Relaxed structures from a DFT study of these cases:
- an O vacancy with 2 N in place of 2 O beside it near the interface of amorphous Al2O3 on amorphous InGaZnO4
- an O vacancy near the interface of amorphous Al2O3 on amorphous InGaZnO4

They can include metastable forms and reference structures, such as a clean host or a free molecule. Learned potentials proposed many of the starting structures, and made any amorphous part.

A periodic cell (Al52Ga20In20N2O155Zn20, charge +3, net moment 1 μB), relaxed in r2SCAN:
269
Lattice="11 0 0 0 11 0 0 0 25.6374" pbc="T T T"
Ga 8.276 3.69 0.082
O 7.563 9.431 0.245
O 0.275 9.887 0.235
In 2.594 3.949 0.488
Zn 3.467 0.581 0.688
Zn 6.771 0.096 0.761
O 5.771 7.154 0.777
In 9.421 9.069 1.05
Ga 5.67 5.222 1.119
O 8.987 5.192 1.125
In 0.003 6.119 1.13
In 3.577 7.5 1.079
O 1.404 7.707 1.127
O 5.768 3.156 1.182
O 3.83 5.393 1.277
Zn 0.136 2.862 1.636
O 9.167 2.997 1.592
O 3.319 9.849 1.583
O 0.236 0.942 1.707
O 2.995 2.212 1.699
Zn 1.457 9.608 1.845
O 0.949 4.5 2.195
O 5.775 0.255 2.455
O 9.744 7.463 2.475
O 8.788 10.513 2.52
Ga 5.836 2.126 2.642
O 6.397 5.414 2.891
Zn 8.505 5.798 2.984
O 4.237 7.747 3.072
Ga 10.364 0.221 3.151
Ga 2.899 2.069 3.522
Zn 8.934 2.857 3.54
O 0.443 9.69 3.545
In 4.212 9.91 3.485
O 7.294 2.015 3.732
O 1.211 6.755 3.8
Ga 10.806 7.915 3.94
O 4.677 2.673 3.999
Ga 1.405 4.907 3.97
In 6.075 7.317 3.959
O 2.88 0.388 4.208
O 9.461 4.532 4.236
In 7.342 10.898 4.16
Zn 5.151 4.684 4.314
O 1.641 3.046 4.398
O 10.148 1.445 4.512
Zn 3.033 7.103 4.533
O 3.254 5.145 4.643
O 5.941 9.352 4.603
O 7.95 6.905 4.729
Zn 1.644 10.151 5.121
O 3.066 8.882 5.247
O 8.761 10.079 5.486
Zn 0.042 3.004 5.63
Ga 5.705 2.429 5.707
O 10.514 8.007 5.732
O 5.095 6.813 5.838
O 6.595 0.882 5.944
O 0.781 4.907 5.922
In 8.251 4.977 5.869
N 6.311 4.197 5.951
In 2.692 4.035 6.416
In 8.502 8.2 6.4
In 9.787 0.541 6.514
In 4.724 8.684 6.576
O 4.071 2.371 6.662
Zn 0.194 6.509 6.714
O 0.784 10.684 6.782
O 9.596 2.675 7.013
Zn 2.686 0.943 7.135
O 1.383 2.487 7.159
Zn 5.458 5.443 7.251
O 4.262 10.595 7.288
N 9.115 6.244 7.376
O 6.828 8.83 7.573
O 1.414 7.579 7.735
In 6.43 10.965 7.763
Ga 0.796 9.288 8.039
O 3.834 4.587 8.089
O 8.478 0.411 8.2
O 6.118 2.075 8.632
In 8.137 2.529 8.568
Ga 4.341 2.774 8.577
In 0.262 3.018 8.838
O 4.339 8.327 8.756
O 10.121 9.173 8.842
O 3.33 1.217 9.12
O 5.953 5.987 9.078
Zn 2.664 7.334 9.082
Ga 3.909 10.2 9.132
Zn 9.327 5.7 9.269
O 2.063 9.788 9.323
In 6.347 8.053 9.544
O 10.986 1.12 9.596
O 9.4 3.811 9.618
O 5.705 10.434 9.772
Zn 1.713 0.499 10.146
O 1.639 3.923 10.059
In 9.402 10.954 10.1
O 8.22 7.191 10.223
Ga 4.709 5.28 10.254
O 10.895 6.502 10.343
Ga 9.923 8.03 10.313
O 4.516 3.427 10.394
Zn 6.056 1.321 10.548
O 8.035 1.518 10.588
O 3.208 6.463 10.643
Ga 2.863 3.046 11.224
O 9.777 9.443 11.479
In 1.155 5.369 11.616
O 2.16 1.444 11.717
O 3.413 9.375 11.797
In 9.087 2.78 11.852
O 5.441 5.942 11.898
Ga 4.234 7.551 11.907
O 5.921 8.486 11.931
Zn 7.513 6.332 11.954
O 5.197 1.236 12.225
O 10.838 3.724 12.31
O 8.148 4.596 12.41
Zn 5.027 10.331 12.381
O 2.811 4.324 12.518
O 10.104 1.055 12.771
Ga 0.933 1.233 13.051
O 8.313 7.75 13.263
Ga 9.803 8.945 13.26
Ga 2.312 9.101 13.285
Zn 4.354 4.972 13.395
O 0.567 8.261 13.405
O 3.297 7.327 13.453
O 0.546 5.63 13.646
Ga 5.916 2.067 13.658
O 7.788 2.211 13.715
Ga 6.689 8.447 13.764
O 5.877 3.881 13.944
O 1.542 10.727 13.874
O 6.264 10.206 14.045
Al 0.05 4.021 14.141
Al 7.741 4.103 14.073
O 0.973 2.517 14.312
Al 0.653 7.002 14.668
O 9.52 9.944 14.742
In 9.298 1.062 14.818
O 9.407 3.806 14.869
O 3.167 9.241 15.05
O 7.469 5.603 15.053
O 5.739 7.62 15.22
O 5.315 1.475 15.335
O 4.142 5.704 15.325
Al 3.68 7.52 15.292
Al 1.991 10.438 15.602
Al 6.17 10.945 15.647
O 2.009 6.79 15.718
O 10.241 7.255 15.67
O 3.073 3.41 15.809
Al 5.83 5.717 15.836
O 0.669 4.278 16.041
Al 8.668 6.505 16.045
Al 1.419 2.523 16.064
Al 2.472 5.062 16.061
O 7.791 0.364 16.216
Al 9.87 8.982 16.247
O 2.26 0.996 16.281
O 0.565 9.639 16.35
Al 4.6 2.775 16.386
O 8.194 8.231 16.389
O 10.536 1.882 16.472
Al 9.792 3.572 16.688
O 5.756 4.105 16.742
O 5.555 9.765 16.793
Al 6.524 8.225 16.937
O 8.932 5.164 17.212
O 8.072 2.831 17.274
O 3.974 7.681 17.286
O 6.624 6.39 17.392
Al 7.268 4.354 17.625
O 2.785 10.186 17.708
Al 7.881 1.169 17.782
O 2.509 5.221 17.836
O 4.309 1.944 17.899
Al 4.232 9.318 17.859
O 1.548 2.573 18.04
Al 1.065 9.593 18.046
Al 2.661 1.062 18.117
Al 2.75 6.883 18.314
O 10.149 9.085 18.398
O 10.335 3.515 18.495
Al 10.891 1.777 18.618
Al 1.171 4.29 18.634
O 1.374 7.951 18.556
O 6.482 0.542 18.672
O 9.321 0.801 18.735
O 6.746 8.511 18.727
O 0.873 0.187 18.815
O 0.129 5.733 18.944
Al 9.447 5.031 19.232
Al 7.208 6.797 19.155
Al 10.697 7.436 19.213
O 7.462 4.764 19.342
O 8.957 6.843 19.349
Al 5.109 1.532 19.447
Al 9.478 10.272 19.598
O 4.572 9.367 19.654
Al 6.394 9.985 19.8
O 3.368 0.906 19.873
O 3.478 6.739 19.924
O 1.909 4.213 20.321
O 0.444 1.894 20.434
O 5.95 2.846 20.423
O 5.965 6.417 20.382
O 8.013 10.157 20.513
Al 0.971 0.177 20.696
Al 4.844 7.779 20.743
Al 6.145 4.656 20.787
O 2.104 9.764 20.85
O 5.598 0.383 20.919
Al 3.775 10.506 20.944
O 9.743 4.648 20.955
Al 2.963 5.461 21.022
O 0.135 7.481 20.956
O 10.474 10.268 21.018
Al 1.31 2.977 21.456
O 6.182 8.807 21.496
O 4.374 4.583 21.669
Al 6.545 1.735 21.751
Al 0.04 5.732 21.798
Al 1.703 8.184 21.769
O 3.616 8.19 22.024
O 1.8 6.286 22.079
Al 7.614 9.572 22.129
O 8.216 2.265 22.257
O 7.169 4.809 22.309
Al 8.835 4.093 22.389
O 0.973 0.433 22.518
O 2.694 2.407 22.475
O 0.49 3.985 22.617
Al 10.614 10.181 22.829
O 3.87 10.902 22.773
Al 4.125 3.337 22.914
O 9.825 5.992 23.045
O 9.073 9.031 22.965
O 7.083 0.061 23.118
O 5.588 2.338 23.134
Al 2.446 0.818 23.299
O 0.777 8.822 23.262
Al 6.584 5.722 23.72
O 5.045 6.436 23.706
Al 4.157 7.897 23.652
Al 8.423 1.292 23.767
Al 9.288 7.443 23.768
Al 5.351 10.799 23.755
O 9.929 0.414 24.142
O 9.304 3.679 24.146
O 7.603 7.109 24.232
Al 0.085 3.909 24.299
O 5.376 9.098 24.28
O 4.038 3.418 24.682
O 2.836 8.044 24.771
O 2.099 0.531 24.96
Al 5.677 2.593 25.046
Al 1.054 8.384 25.008
O 6.659 4.559 25.105
O 7.51 1.92 25.187
O 1.011 5.1 25.201
O 10.268 7.63 25.242
Al 6.554 8.151 25.226
O 5.184 0.763 25.262
O 0.497 2.531 25.313
Al 0.366 0.711 25.461

A periodic cell (Al52Ga20In20N2O155Zn20, charge +3, net moment 1 μB), relaxed in r2SCAN:
269
Lattice="11 0 0 0 11 0 0 0 25.6374" pbc="T T T"
Ga 8.329 3.76 0.288
O 7.587 9.495 0.252
O 0.295 9.929 0.265
In 2.599 3.969 0.525
Zn 6.957 0.275 0.714
Zn 3.558 0.579 0.718
O 5.751 7.175 0.725
O 9.002 5.352 1.031
In 3.595 7.531 1.095
In 9.428 9.104 1.078
O 5.858 3.254 1.216
Ga 5.689 5.283 1.15
In 10.982 6.148 1.164
O 1.407 7.734 1.158
O 3.841 5.419 1.327
O 9.137 2.678 1.567
O 3.348 9.842 1.62
O 3.127 2.238 1.697
Zn 0.042 2.903 1.65
O 0.446 0.976 1.77
Zn 1.474 9.65 1.884
O 0.976 4.49 2.194
O 5.837 0.35 2.389
O 8.814 10.651 2.446
O 9.66 7.55 2.559
Ga 5.833 2.187 2.651
O 6.421 5.536 2.95
Zn 8.476 5.829 2.868
Ga 10.384 0.323 3.107
O 4.297 7.736 3.096
Ga 2.909 2.084 3.496
Zn 8.896 2.915 3.452
O 0.387 9.729 3.547
In 4.285 9.912 3.509
O 1.077 6.738 3.767
O 7.233 2.132 3.862
O 4.66 2.73 4.006
Ga 1.369 4.896 3.989
Ga 10.739 7.97 4.02
O 9.444 4.602 4.144
In 7.36 10.972 4.076
O 2.953 0.412 4.206
In 6.048 7.354 4.228
Zn 5.133 4.707 4.28
Zn 2.912 7.123 4.296
O 1.685 3.045 4.427
O 10.168 1.524 4.503
O 6.061 9.402 4.46
O 3.25 5.205 4.655
O 7.93 6.947 5.019
Zn 1.621 10.265 5.023
O 2.922 8.867 5.119
O 8.81 10.146 5.373
Ga 5.721 2.434 5.663
Zn 0.096 3.005 5.652
In 8.288 4.955 5.824
O 6.487 0.822 5.924
N 6.318 4.209 5.938
O 0.815 4.915 5.913
O 10.53 8.042 5.85
O 5.026 6.914 6.072
In 9.782 0.595 6.447
In 2.723 4.068 6.44
In 8.537 8.383 6.445
O 4.057 2.361 6.677
O 0.797 10.744 6.739
Zn 0.133 6.448 6.833
In 3.804 8.307 6.918
O 9.599 2.691 7.041
Zn 2.655 0.939 7.144
O 1.387 2.554 7.242
Zn 5.516 5.431 7.243
O 4.068 10.379 7.353
N 9.311 5.864 7.501
O 1.693 7.64 7.598
In 6.259 10.769 7.638
O 7.02 8.782 7.783
Ga 0.766 9.249 7.858
O 8.402 0.327 8.069
O 3.923 4.583 8.16
In 8.055 2.393 8.514
O 6.052 1.946 8.625
Ga 4.333 2.711 8.581
O 10.082 9.002 8.63
In 0.101 3.114 8.823
O 4.233 8.241 9.045
O 3.286 1.151 9.143
Zn 8.267 5.536 9.126
O 6.168 5.888 9.105
O 1.911 9.736 9.329
Ga 3.821 10.162 9.261
Zn 2.22 7.558 9.535
O 10.837 1.166 9.552
O 9.137 3.793 9.636
In 6.324 8.1 9.641
O 5.663 10.375 9.757
In 9.338 10.818 9.909
Zn 1.563 0.537 10.043
O 1.523 3.875 10.124
Ga 4.687 5.239 10.143
Ga 9.975 7.875 10.159
O 8.26 7.137 10.296
O 4.481 3.381 10.396
O 0.474 6.897 10.373
Zn 6.026 1.209 10.527
O 7.996 1.349 10.552
O 3.218 6.367 10.685
Ga 2.833 2.99 11.213
O 9.799 9.359 11.304
In 1.275 5.41 11.63
O 2.102 1.386 11.663
In 9.004 2.671 11.777
O 5.472 5.903 11.834
O 3.397 9.342 11.763
Ga 4.25 7.49 11.887
O 5.912 8.473 11.944
Zn 7.52 6.298 12.019
O 5.171 1.202 12.221
O 10.697 3.776 12.296
O 8.228 4.565 12.415
Zn 4.994 10.303 12.412
O 2.806 4.232 12.554
O 10.123 1.075 12.765
Ga 0.949 1.185 13.057
Ga 9.811 8.936 13.098
O 8.315 7.75 13.234
Zn 4.379 4.929 13.349
Ga 2.309 9.085 13.274
O 3.302 7.307 13.431
O 0.564 8.255 13.385
Ga 5.907 2.043 13.64
O 0.513 5.61 13.602
O 7.783 2.178 13.673
Ga 6.706 8.452 13.77
O 5.902 3.861 13.913
O 1.552 10.703 13.903
Al 7.758 4.07 14.067
O 6.254 10.202 14.052
Al 0.034 4.018 14.169
O 0.986 2.531 14.26
Al 0.644 6.98 14.629
O 9.508 9.941 14.584
In 9.309 1.067 14.793
O 9.397 3.762 14.878
O 7.481 5.592 15.025
O 3.156 9.21 15.04
O 5.755 7.614 15.213
O 5.339 1.477 15.338
O 4.158 5.688 15.303
Al 3.684 7.497 15.275
O 10.222 7.231 15.615
Al 1.997 10.405 15.648
O 2.004 6.764 15.675
Al 6.186 10.946 15.658
O 3.083 3.398 15.805
Al 5.847 5.715 15.823
Al 1.421 2.514 16.04
O 0.672 4.274 16.003
Al 2.482 5.049 16.046
Al 9.852 8.978 16.048
Al 8.65 6.498 16.058
O 7.829 0.34 16.205
O 2.259 0.993 16.27
O 10.549 1.877 16.446
Al 4.612 2.771 16.39
O 8.209 8.259 16.358
O 0.494 9.65 16.358
Al 9.788 3.549 16.696
O 5.771 4.11 16.74
O 5.551 9.761 16.79
Al 6.54 8.237 16.938
O 8.947 5.152 17.205
O 8.083 2.813 17.269
O 3.978 7.666 17.263
O 6.682 6.399 17.364
Al 7.285 4.337 17.632
O 2.747 10.152 17.651
Al 7.912 1.147 17.783
O 2.498 5.219 17.821
Al 4.214 9.309 17.847
O 4.32 1.937 17.897
O 1.55 2.58 18.027
Al 2.657 1.06 18.115
Al 1.002 9.585 18.068
Al 2.758 6.879 18.301
O 10.342 3.514 18.497
O 1.378 7.933 18.541
Al 10.912 1.78 18.645
Al 1.18 4.284 18.65
O 10.204 9.09 18.56
O 6.502 0.536 18.651
O 9.35 0.802 18.747
O 6.774 8.508 18.72
O 0.904 0.202 18.827
O 0.144 5.723 19.002
Al 7.224 6.795 19.163
Al 10.71 7.43 19.209
O 7.487 4.757 19.342
Al 9.455 5.019 19.256
O 8.977 6.833 19.373
Al 5.136 1.538 19.452
O 4.565 9.356 19.634
Al 9.49 10.297 19.666
Al 6.402 9.976 19.801
O 3.355 0.917 19.859
O 3.486 6.745 19.907
O 1.926 4.201 20.326
O 0.463 1.917 20.447
O 5.961 6.399 20.356
O 5.98 2.824 20.456
O 8.01 10.186 20.535
Al 1.002 0.202 20.719
Al 4.855 7.775 20.747
Al 6.143 4.638 20.808
O 5.572 0.371 20.873
O 2.131 9.785 20.862
Al 3.812 10.542 20.94
O 9.745 4.64 20.987
Al 2.972 5.466 20.982
O 0.152 7.492 21.012
O 10.497 10.311 21.076
Al 1.349 2.972 21.485
O 6.198 8.796 21.466
O 4.362 4.601 21.656
Al 6.574 1.659 21.834
Al 1.754 8.284 21.839
Al 0.003 5.669 21.862
O 1.733 6.344 21.983
O 3.621 8.168 22.044
Al 7.593 9.617 22.162
O 8.246 2.308 22.251
O 7.166 4.854 22.321
Al 8.795 4.115 22.402
O 1.018 0.485 22.53
O 2.733 2.437 22.504
O 0.547 4.02 22.645
O 3.893 10.914 22.771
Al 4.153 3.387 22.947
Al 10.618 10.258 22.889
O 6.983 0.1 23.03
O 9.08 9.072 22.989
O 5.618 2.417 23.143
O 9.79 5.966 23.105
Al 2.493 0.844 23.326
O 0.798 8.884 23.288
O 5.026 6.411 23.665
Al 4.18 7.895 23.68
Al 6.588 5.754 23.755
Al 9.278 7.471 23.804
Al 5.358 10.82 23.794
Al 8.693 1.684 23.879
O 10.01 0.521 24.185
O 9.341 3.522 24.157
O 7.583 7.17 24.222
Al 0.125 3.926 24.336
O 5.377 9.111 24.294
O 4.069 3.486 24.711
O 2.833 8.042 24.773
O 2.169 0.533 24.985
Al 1.059 8.419 25.047
Al 5.729 2.667 25.05
O 6.714 4.583 25.113
O 7.515 1.961 25.195
O 1.014 5.153 25.21
O 10.29 7.688 25.245
O 5.208 0.826 25.26
O 0.603 2.573 25.349
Al 6.58 8.219 25.259
Al 0.466 0.749 25.53

A periodic cell (Al52Ga20In20N2O155Zn20, charge +3, net moment 1 μB), relaxed in r2SCAN:
269
Lattice="11 0 0 0 11 0 0 0 25.6374" pbc="T T T"
Ga 8.288 3.73 0.076
O 7.572 9.465 0.232
O 0.288 9.901 0.241
In 2.623 3.986 0.494
Zn 6.832 0.163 0.738
Zn 3.504 0.588 0.701
O 5.774 7.178 0.726
In 9.421 9.092 1.042
O 9.008 5.224 1.127
Ga 5.694 5.284 1.136
In 3.622 7.548 1.067
O 1.427 7.724 1.141
O 5.813 3.235 1.195
In 0.027 6.144 1.197
O 3.849 5.429 1.309
Zn 0.152 2.883 1.603
O 9.186 3.018 1.576
O 3.337 9.859 1.621
O 0.3 0.966 1.707
O 3.041 2.244 1.696
Zn 1.465 9.628 1.849
O 0.973 4.488 2.226
O 5.79 0.34 2.413
O 8.789 10.623 2.437
O 9.662 7.516 2.537
Ga 5.859 2.187 2.642
O 6.416 5.525 2.941
Zn 8.458 5.853 2.972
Ga 10.36 0.278 3.115
O 4.292 7.744 3.082
Ga 2.918 2.095 3.51
Zn 8.958 2.917 3.515
O 0.389 9.713 3.531
In 4.266 9.917 3.513
O 1.077 6.733 3.748
O 7.306 2.09 3.768
O 4.684 2.717 4.003
Ga 1.371 4.893 4.012
Ga 10.738 7.957 4.006
In 7.348 10.958 4.077
O 2.933 0.416 4.204
O 9.46 4.61 4.191
In 6.026 7.351 4.226
Zn 5.136 4.702 4.279
Zn 2.911 7.122 4.282
O 10.185 1.514 4.487
O 1.694 3.045 4.46
O 6.044 9.399 4.478
O 3.254 5.205 4.655
O 7.921 6.92 4.984
Zn 1.611 10.26 5.028
O 2.915 8.864 5.113
O 8.811 10.149 5.369
Ga 5.677 2.439 5.709
Zn 0.108 3.009 5.689
O 10.509 8.029 5.828
O 6.493 0.845 5.909
N 6.309 4.205 5.933
O 0.824 4.934 5.929
In 8.288 4.93 5.87
O 5.021 6.914 6.073
In 8.523 8.369 6.42
In 9.772 0.6 6.454
In 2.72 4.086 6.463
O 4.033 2.36 6.689
O 0.791 10.747 6.742
Zn 0.133 6.468 6.851
In 3.805 8.318 6.917
O 9.569 2.701 7.009
Zn 2.635 0.942 7.168
O 1.375 2.572 7.272
Zn 5.517 5.437 7.252
O 4.071 10.389 7.349
N 9.308 5.888 7.511
O 1.685 7.66 7.604
In 6.268 10.773 7.627
O 7.02 8.777 7.766
Ga 0.77 9.273 7.896
O 8.404 0.329 8.079
O 3.929 4.582 8.159
In 8.065 2.393 8.534
O 6.055 1.956 8.618
Ga 4.331 2.717 8.603
O 10.093 9.02 8.667
In 0.109 3.134 8.867
O 4.241 8.249 9.036
O 3.292 1.154 9.147
Zn 8.278 5.554 9.146
O 6.178 5.893 9.108
O 1.925 9.752 9.343
Ga 3.834 10.166 9.265
O 10.844 1.166 9.538
Zn 2.234 7.555 9.54
O 9.151 3.809 9.623
In 6.336 8.112 9.65
O 5.682 10.379 9.737
In 9.348 10.822 9.935
Zn 1.572 0.548 10.062
O 1.535 3.909 10.142
Ga 4.713 5.248 10.175
Ga 9.987 7.895 10.205
O 8.271 7.15 10.311
O 4.483 3.392 10.408
O 0.487 6.912 10.384
Zn 6.035 1.203 10.53
O 8.006 1.363 10.555
O 3.242 6.377 10.687
Ga 2.833 3.018 11.237
O 9.802 9.374 11.348
O 2.095 1.413 11.668
In 1.277 5.438 11.665
In 9.008 2.65 11.825
O 5.493 5.91 11.848
O 3.407 9.347 11.76
Ga 4.268 7.5 11.895
O 5.926 8.482 11.939
Zn 7.54 6.309 12.047
O 5.179 1.201 12.219
O 10.695 3.782 12.3
O 8.236 4.56 12.417
Zn 4.989 10.305 12.443
O 2.811 4.259 12.571
O 10.121 1.043 12.778
Ga 0.948 1.185 13.068
O 8.326 7.764 13.246
Ga 9.822 8.958 13.16
Ga 2.315 9.076 13.277
Zn 4.386 4.942 13.373
O 3.306 7.305 13.426
O 0.569 8.258 13.401
Ga 5.912 2.041 13.644
O 0.488 5.629 13.617
O 7.79 2.169 13.685
Ga 6.719 8.455 13.79
O 5.912 3.859 13.897
O 1.579 10.707 13.89
Al 7.76 4.075 14.077
O 6.259 10.207 14.052
Al 0.032 4.03 14.184
O 0.986 2.541 14.254
Al 0.631 6.993 14.663
O 9.525 9.927 14.669
In 9.309 1.042 14.82
O 9.394 3.764 14.882
O 7.478 5.606 15.015
O 3.185 9.217 15.027
O 5.747 7.619 15.208
O 5.329 1.475 15.334
O 4.166 5.69 15.3
Al 3.692 7.5 15.281
Al 2.024 10.41 15.638
O 2.017 6.768 15.669
O 10.226 7.233 15.669
Al 6.175 10.945 15.661
O 3.085 3.402 15.794
Al 5.85 5.718 15.83
Al 1.423 2.52 16.04
O 0.681 4.277 15.999
Al 2.488 5.054 16.049
Al 8.645 6.5 16.074
O 7.809 0.336 16.216
Al 9.869 8.974 16.182
O 2.265 1 16.261
O 0.55 9.636 16.338
O 10.549 1.874 16.432
Al 4.604 2.769 16.392
O 8.19 8.253 16.357
Al 9.771 3.535 16.704
O 5.772 4.102 16.726
O 5.545 9.76 16.788
Al 6.53 8.234 16.941
O 8.918 5.127 17.194
O 8.067 2.795 17.271
O 3.98 7.663 17.274
O 6.662 6.399 17.362
Al 7.273 4.318 17.638
O 2.773 10.168 17.646
Al 7.895 1.137 17.792
O 2.529 5.215 17.819
O 4.312 1.937 17.9
Al 4.222 9.304 17.856
O 1.55 2.581 18.025
Al 1.038 9.582 18.049
Al 2.655 1.056 18.114
Al 2.763 6.87 18.328
O 10.179 9.085 18.432
O 10.328 3.494 18.491
O 1.397 7.946 18.541
Al 10.91 1.778 18.649
Al 1.185 4.299 18.637
O 6.484 0.526 18.663
O 9.345 0.789 18.732
O 6.756 8.509 18.72
O 0.903 0.196 18.81
O 0.133 5.728 18.872
Al 9.47 5.038 19.221
Al 7.224 6.794 19.152
Al 10.722 7.423 19.236
O 7.466 4.756 19.338
O 8.966 6.835 19.311
Al 5.113 1.515 19.455
O 4.572 9.357 19.641
Al 9.492 10.265 19.615
Al 6.398 9.975 19.808
O 3.377 0.875 19.863
O 3.486 6.734 19.937
O 1.917 4.232 20.325
O 0.474 1.904 20.439
O 5.96 2.839 20.418
O 5.975 6.416 20.367
O 8.02 10.16 20.509
Al 0.987 0.184 20.709
Al 4.856 7.774 20.745
Al 6.155 4.654 20.788
O 2.09 9.757 20.843
O 5.611 0.378 20.918
O 9.777 4.68 20.945
O 0.139 7.479 20.958
O 10.472 10.319 21.038
Al 3.768 10.471 20.956
Al 2.969 5.474 21.058
Al 1.32 3 21.466
O 6.201 8.808 21.483
O 4.396 4.586 21.666
Al 6.568 1.737 21.753
Al 0.073 5.786 21.799
Al 1.68 8.159 21.756
O 3.63 8.245 22.005
O 1.845 6.287 22.143
Al 7.626 9.587 22.132
O 8.236 2.296 22.248
O 7.192 4.832 22.3
Al 8.873 4.141 22.387
O 0.997 0.438 22.532
O 2.707 2.428 22.483
O 0.493 3.996 22.626
Al 10.626 10.193 22.837
O 3.883 10.924 22.772
Al 4.143 3.352 22.915
O 9.083 9.048 22.977
O 7.102 0.095 23.107
O 5.604 2.352 23.134
O 9.839 5.986 23.061
Al 2.466 0.838 23.308
O 0.775 8.822 23.273
Al 4.163 7.935 23.633
Al 6.596 5.755 23.701
O 5.06 6.477 23.656
Al 8.458 1.343 23.764
Al 9.314 7.454 23.771
Al 5.367 10.844 23.753
O 9.319 3.674 24.149
O 9.948 0.437 24.15
O 7.619 7.135 24.221
Al 0.099 3.938 24.307
O 5.389 9.136 24.263
O 4.063 3.458 24.685
O 2.856 8.078 24.776
O 2.131 0.542 24.973
Al 5.699 2.638 25.046
Al 1.067 8.392 25.013
O 6.676 4.595 25.092
O 7.523 1.947 25.191
O 1.01 5.118 25.245
Al 6.572 8.189 25.201
O 5.2 0.806 25.262
O 0.525 2.546 25.3
O 10.277 7.636 25.268
Al 0.395 0.726 25.453
